Relaxed surfaces of Sc2PdAl8 (P4/mmm)

Miller indices refer to the conventional cell with roughly a = 4.1 Å, c = 10.7 Å. A slab's termination, or an adsorbate's site, needn't be the most stable one. Unless it was free, the lattice is the bulk crystal's, which may come from another functional.

A (113) slab (40 Al, 5 Pd and 10 Sc atoms), relaxed in LDA:
55
Lattice="5.8242 0 0 2.9121 13.8077 0 0 0 24.3928" pbc="T T F"
Al 1.392 0.136 7.339
Al 4.432 0.136 7.339
Al 2.912 2.572 7.471
Al 1.485 5.008 7.614
Al 4.339 5.008 7.614
Sc 5.824 2.556 7.66
Al 5.824 7.545 7.727
Al 4.357 9.976 7.7
Al 7.292 9.976 7.7
Pd 5.824 12.012 7.724
Sc 2.912 7.515 7.872
Al 4.35 12.108 9.619
Al 7.298 12.108 9.619
Al 5.824 0.712 9.796
Sc 2.912 0.758 9.838
Al 1.489 3.221 9.949
Al 4.335 3.221 9.949
Pd 2.912 10.1 9.931
Sc 5.824 5.648 10.133
Al 2.912 5.694 10.083
Al 4.413 8.132 10.118
Al 7.235 8.132 10.118
Al 4.362 10.28 11.936
Al 7.287 10.28 11.936
Sc 2.912 12.706 12.045
Al 5.824 12.688 12.003
Al 1.456 1.376 12.196
Al 4.368 1.376 12.196
Pd 5.824 8.28 12.196
Sc 2.912 3.854 12.347
Al 5.824 3.873 12.39
Al 1.462 6.28 12.456
Al 4.362 6.28 12.456
Al 4.413 8.428 14.274
Al 7.235 8.428 14.274
Al 2.912 10.866 14.309
Sc 5.824 10.912 14.26
Al 4.335 13.339 14.444
Al 7.313 13.339 14.444
Pd 2.912 6.46 14.461
Al 2.912 2.041 14.597
Sc 5.824 1.994 14.555
Al 1.474 4.453 14.774
Al 4.35 4.453 14.774
Sc 2.912 9.045 16.52
Sc 2.912 0.196 16.733
Pd 5.824 4.548 16.669
Al 1.468 6.584 16.693
Al 4.357 6.584 16.693
Al 5.824 9.015 16.666
Al 4.339 11.552 16.779
Al 7.309 11.552 16.779
Al 5.824 0.181 16.922
Al 1.52 2.617 17.054
Al 4.304 2.617 17.054

A (112) slab (64 Al, 8 Pd and 16 Sc atoms), relaxed in LDA:
88
Lattice="11.6485 0 0 0 12.1758 0 0 0 25.1294" pbc="T T F"
Pd 0 12.032 7.548
Al 1.47 10.117 7.908
Al 10.179 10.117 7.908
Al 4.479 10.079 8.043
Al 7.169 10.079 8.043
Al 5.824 7.719 8.326
Al 0 7.771 8.298
Sc 2.906 7.762 8.477
Sc 8.743 7.762 8.477
Al 1.479 5.307 8.683
Al 4.341 5.307 8.699
Al 7.308 5.307 8.699
Al 10.17 5.307 8.683
Al 2.939 2.912 8.939
Al 8.709 2.912 8.939
Sc 0 2.897 9.053
Al 4.461 0.544 9.217
Al 7.187 0.544 9.217
Sc 5.824 2.94 9.156
Al 1.504 0.564 9.256
Al 10.144 0.564 9.256
Pd 2.974 10.833 9.928
Pd 8.674 10.833 9.928
Al 1.435 8.894 10.529
Al 10.214 8.894 10.529
Al 4.399 8.845 10.589
Al 7.25 8.845 10.589
Sc 0 6.438 11.027
Al 2.911 6.452 10.979
Al 8.738 6.452 10.979
Sc 5.824 6.414 11.089
Al 1.484 3.988 11.234
Al 10.165 3.988 11.234
Al 4.333 3.994 11.279
Al 7.315 3.994 11.279
Al 0 1.513 11.523
Sc 2.923 1.533 11.642
Al 5.824 1.517 11.591
Sc 8.725 1.533 11.642
Al 1.473 11.32 11.874
Al 4.382 11.309 11.92
Al 7.267 11.309 11.92
Al 10.175 11.32 11.874
Pd 0 9.408 12.527
Pd 5.824 9.372 12.603
Al 1.442 7.471 13.209
Al 10.206 7.471 13.209
Al 4.351 7.46 13.255
Al 7.297 7.46 13.255
Al 0 5.087 13.538
Sc 2.901 5.071 13.488
Sc 8.747 5.071 13.488
Al 5.824 5.09 13.607
Al 1.491 2.61 13.851
Al 4.341 2.616 13.896
Al 7.308 2.616 13.896
Al 10.157 2.61 13.851
Sc 0 0.19 14.04
Sc 5.824 0.166 14.103
Al 2.913 0.152 14.15
Al 8.735 0.152 14.15
Al 1.426 9.935 14.54
Al 10.223 9.935 14.54
Al 4.389 9.886 14.6
Al 7.259 9.886 14.6
Pd 2.85 7.947 15.201
Pd 8.799 7.947 15.201
Al 4.32 6.04 15.873
Al 7.328 6.04 15.873
Al 1.363 6.06 15.912
Al 10.286 6.06 15.912
Sc 0 3.664 15.974
Sc 5.824 3.707 16.077
Al 2.885 3.692 16.191
Al 8.764 3.692 16.191
Al 1.484 1.297 16.431
Al 4.346 1.296 16.446
Al 7.303 1.296 16.446
Al 10.165 1.297 16.431
Sc 2.918 11.018 16.652
Sc 8.73 11.018 16.652
Al 5.824 11.009 16.832
Al 0 11.06 16.803
Al 1.345 8.701 17.087
Al 10.304 8.701 17.087
Al 4.355 8.663 17.221
Al 7.294 8.663 17.221
Pd 5.824 6.748 17.581

A (100) slab (24 Al, 3 Pd and 6 Sc atoms), relaxed in LDA with the first 11 atoms held:
33
Lattice="4.1184 0 0 0 10.6924 0 0 0 25.1959" pbc="T T F"
Pd 0 0 11.568
Al 2.059 1.409 11.568
Sc 0 3.37 11.568
Al 2.059 5.346 11.568
Sc 0 7.323 11.568
Al 2.059 9.284 11.568
Al 0 1.409 13.628
Al 2.059 3.317 13.628
Al 0 5.346 13.628
Al 2.059 7.376 13.628
Al 0 9.284 13.628
Al 2.059 1.403 7.376
Al 2.059 9.29 7.376
Pd 0 0 7.471
Sc 0 3.363 7.492
Sc 0 7.33 7.492
Al 2.059 5.346 7.575
Al 0 1.396 9.474
Al 2.059 3.313 9.493
Al 0 5.346 9.518
Al 2.059 7.38 9.493
Al 0 9.296 9.474
Pd 0 0 15.708
Al 2.059 1.41 15.748
Sc 0 3.354 15.651
Al 2.059 5.346 15.711
Sc 0 7.338 15.651
Al 2.059 9.282 15.748
Al 2.059 3.317 17.748
Al 0 5.346 17.727
Al 2.059 7.376 17.748
Al 0 1.412 17.866
Al 0 9.28 17.866

A (001) slab (8 Al, 1 Pd and 2 Sc atoms), relaxed in LDA with the first 3 atoms held:
11
Lattice="4.1184 0 0 0 4.1184 0 0 0 23.6159" pbc="T T F"
Pd 0 0 10.82
Al 2.059 0 12.228
Al 0 2.059 12.228
Sc 0 0 7.472
Al 2.059 2.059 7.568
Al 2.059 0 9.404
Al 0 2.059 9.404
Sc 0 0 14.183
Al 2.059 2.059 14.188
Al 2.059 0 16.23
Al 0 2.059 16.23
